Relaxed structures from a DFT study of these cases:
- the etch reaction Cu(s) + 2 Htfac(g) → Cu(tfac)2(g) + H2(g) (tfac = trifluoroacetylacetonate) of bulk Cu (Fm-3m)
- the added Cu atom (originally bonded to 3 Cu) carrying 1 tfac (tfac = trifluoroacetylacetonate) on Cu(111) with an adatom
- the added Cu atom (originally bonded to 3 Cu) carrying 2 tfac (tfac = trifluoroacetylacetonate) on Cu(111) with an adatom
- the reaction Cu(tfac)* + Htfac(g) → Cu(tfac)2* + 0.5 H2(g) (tfac = trifluoroacetylacetonate) at the added Cu atom (originally bonded to 3 Cu) on Cu(111) with an adatom
- the reaction Cu(tfac)2* → Cu(tfac)2(g) (tfac = trifluoroacetylacetonate) at the added Cu atom (originally bonded to 3 Cu) on Cu(111) with an adatom
- the reaction Cu* + 2 Htfac(g) → Cu(tfac)2(g) + H2(g) (tfac = trifluoroacetylacetonate) at the added Cu atom (originally bonded to 3 Cu) on Cu(111) with an adatom

They can include metastable forms and reference structures, such as a clean host or a free molecule. Learned potentials proposed many of the starting structures, and made any amorphous part.

A slab (C10Cu76F6H8O4), relaxed in r2SCAN+rVV10 with the first 25 atoms held:
104
Lattice="12.5875 0 0 6.2938 10.9011 0 0 0 25" pbc="T T F"
Cu 1.259 0.727 6
Cu 3.776 0.727 6
Cu 6.294 0.727 6
Cu 8.811 0.727 6
Cu 11.329 0.727 6
Cu 2.518 2.907 6
Cu 5.035 2.907 6
Cu 7.553 2.907 6
Cu 10.07 2.907 6
Cu 12.588 2.907 6
Cu 3.776 5.087 6
Cu 6.294 5.087 6
Cu 8.811 5.087 6
Cu 11.329 5.087 6
Cu 13.846 5.087 6
Cu 5.035 7.267 6
Cu 7.553 7.267 6
Cu 10.07 7.267 6
Cu 12.588 7.267 6
Cu 15.105 7.267 6
Cu 6.294 9.448 6
Cu 8.811 9.448 6
Cu 11.329 9.448 6
Cu 13.846 9.448 6
Cu 16.364 9.448 6
Cu 2.517 1.455 8.018
Cu 10.076 1.452 8.017
Cu 12.593 1.455 8.02
Cu 8.813 3.629 8.009
Cu 11.33 3.637 8.029
Cu 13.85 3.635 8.024
Cu 7.55 5.812 8.02
Cu 10.061 5.818 8.036
Cu 12.588 5.813 8.025
Cu 15.104 5.817 8.026
Cu 11.328 7.991 8.023
Cu 13.847 7.994 8.027
Cu 16.367 7.996 8.017
Cu 10.067 10.175 8.02
Cu 12.588 10.172 8.031
Cu 15.106 10.178 8.024
Cu 17.627 10.182 8.016
Cu 5.05 1.458 8.057
Cu 7.53 1.463 8.066
Cu 3.792 3.648 8.057
Cu 6.272 3.616 8.095
Cu 5.036 5.802 8.051
Cu 6.308 8.006 8.053
Cu 8.788 7.994 8.077
Cu 7.554 10.152 8.064
Cu 2.529 0.018 10.047
Cu 10.074 0.001 10.048
Cu 12.577 0.023 10.05
Cu 3.761 2.171 10.024
Cu 8.838 2.164 10.027
Cu 7.594 4.333 10.007
Cu 15.084 4.376 10.048
Cu 6.298 6.566 10.029
Cu 16.342 6.574 10.044
Cu 10.083 8.719 10.031
Cu 17.606 8.746 10.024
Cu 11.326 10.873 10.048
Cu 11.339 2.182 10.056
Cu 13.846 2.187 10.054
Cu 10.085 4.351 10.068
Cu 12.589 4.363 10.064
Cu 8.809 6.509 10.092
Cu 11.331 6.537 10.054
Cu 13.838 6.544 10.062
Cu 12.59 8.711 10.063
Cu 15.102 8.723 10.06
Cu 13.857 10.872 10.063
Cu 6.297 2.123 10.248
Cu 5.049 4.413 10.185
Cu 7.564 8.759 10.282
Cu 7.344 5.622 12
O 4.824 4.263 12.223
C 6.015 2.223 12.516
C 4.847 3.075 12.616
C 7.586 8.777 12.577
H 5.854 1.188 12.799
O 6.042 6.971 12.772
C 6.288 8.193 12.845
H 7.663 9.84 12.781
C 7.296 2.729 12.868
O 7.716 3.901 12.894
O 8.882 6.776 12.853
C 8.745 8.01 12.896
H 17.895 10.119 12.929
F 8.03 0.431 13.087
H 3.482 1.466 13.06
F 9.552 1.974 13.073
H 2.754 3.104 13.051
H 16.81 8.702 13.062
F 10.035 10.048 13.075
F 11.106 8.17 13.21
C 3.636 2.517 13.303
C 17.786 9.108 13.326
C 8.297 1.702 13.447
C 9.951 8.765 13.498
H 3.804 2.577 14.384
H 17.847 9.167 14.418
F 8.252 1.752 14.79
F 9.824 8.802 14.836

A slab (C10Cu76F6H8O4), relaxed in r2SCAN+rVV10 with the first 25 atoms held:
104
Lattice="12.5875 0 0 6.2938 10.9011 0 0 0 25" pbc="T T F"
Cu 1.259 0.727 6
Cu 3.776 0.727 6
Cu 6.294 0.727 6
Cu 8.811 0.727 6
Cu 11.329 0.727 6
Cu 2.518 2.907 6
Cu 5.035 2.907 6
Cu 7.553 2.907 6
Cu 10.07 2.907 6
Cu 12.588 2.907 6
Cu 3.776 5.087 6
Cu 6.294 5.087 6
Cu 8.811 5.087 6
Cu 11.329 5.087 6
Cu 13.846 5.087 6
Cu 5.035 7.267 6
Cu 7.553 7.267 6
Cu 10.07 7.267 6
Cu 12.588 7.267 6
Cu 15.105 7.267 6
Cu 6.294 9.448 6
Cu 8.811 9.448 6
Cu 11.329 9.448 6
Cu 13.846 9.448 6
Cu 16.364 9.448 6
Cu 2.52 1.455 8.015
Cu 10.078 1.452 8.018
Cu 12.595 1.456 8.019
Cu 8.818 3.626 8.007
Cu 11.335 3.636 8.026
Cu 13.852 3.637 8.023
Cu 5.032 5.8 8.04
Cu 7.558 5.814 8.032
Cu 12.586 5.814 8.026
Cu 15.104 5.817 8.025
Cu 6.305 8.013 8.039
Cu 11.325 7.99 8.023
Cu 13.847 7.994 8.026
Cu 16.368 7.994 8.019
Cu 10.067 10.173 8.018
Cu 12.589 10.171 8.029
Cu 15.107 10.177 8.024
Cu 17.627 10.184 8.016
Cu 5.053 1.457 8.057
Cu 7.534 1.462 8.062
Cu 3.793 3.648 8.056
Cu 6.274 3.616 8.09
Cu 10.052 5.821 8.059
Cu 8.782 7.983 8.102
Cu 7.556 10.155 8.061
Cu 2.531 0.022 10.044
Cu 12.578 0.03 10.05
Cu 3.767 2.178 10.024
Cu 8.842 2.159 10.028
Cu 7.602 4.319 10.002
Cu 15.095 4.375 10.049
Cu 6.279 6.584 9.995
Cu 10.083 8.724 10.029
Cu 17.6 8.753 10.024
Cu 11.327 10.875 10.047
Cu 10.073 0.002 10.051
Cu 11.344 2.18 10.058
Cu 13.851 2.19 10.05
Cu 10.098 4.336 10.06
Cu 12.597 4.364 10.063
Cu 11.334 6.536 10.055
Cu 13.842 6.543 10.064
Cu 16.344 6.567 10.051
Cu 12.591 8.711 10.058
Cu 15.101 8.721 10.059
Cu 13.858 10.871 10.06
Cu 6.306 2.125 10.246
Cu 5.055 4.412 10.19
Cu 8.794 6.487 10.177
Cu 7.543 8.775 10.259
Cu 6.939 5.456 11.999
O 4.988 4.261 12.352
O 8.788 6.665 12.479
C 6.139 2.189 12.555
C 4.976 3.034 12.635
C 7.546 8.715 12.552
C 8.69 7.89 12.711
H 5.98 1.145 12.803
H 2.845 3.006 12.836
O 5.932 6.975 12.841
H 7.685 9.759 12.812
H 3.608 1.386 12.931
C 7.413 2.709 12.911
O 7.804 3.891 12.916
C 6.236 8.184 12.872
F 11.061 7.917 13.043
H 17.943 10.16 12.968
F 8.203 0.434 13.121
H 16.793 8.799 13.122
F 10.061 9.841 13.12
F 9.681 2.017 13.173
C 3.711 2.442 13.182
C 9.926 8.523 13.388
C 17.792 9.157 13.37
C 8.426 1.706 13.507
H 3.759 2.521 14.274
H 17.872 9.211 14.46
F 9.786 8.406 14.721
F 8.339 1.735 14.849

A molecule (C10CuF6H8O4, net moment 1 μB), relaxed in r2SCAN+rVV10:
29
C10CuF6H8O4
Cu 0.007 0 0.006
O 1.012 -1.129 -1.158
C 1.022 -2.392 -1.091
C 1.916 -3.024 -2.166
F 1.95 -4.364 -2.094
F 1.477 -2.694 -3.388
F 3.174 -2.579 -2.047
C 0.349 -3.213 -0.204
C -0.492 -2.696 0.799
C -1.209 -3.632 1.725
O -0.711 -1.464 0.99
H 0.472 -4.281 -0.286
H -2.284 -3.532 1.563
H -1.015 -3.333 2.756
H -0.916 -4.668 1.576
O -1.015 1.128 1.155
C -1.035 2.39 1.079
C -1.955 3.022 2.133
F -2 4.361 2.05
F -3.206 2.563 1.996
F -1.534 2.705 3.366
C -0.355 3.212 0.198
C 0.51 2.696 -0.785
C 1.244 3.634 -1.696
O 0.74 1.465 -0.966
H -0.488 4.279 0.271
H 1.142 3.29 -2.725
H 2.308 3.596 -1.451
H 0.893 4.658 -1.604
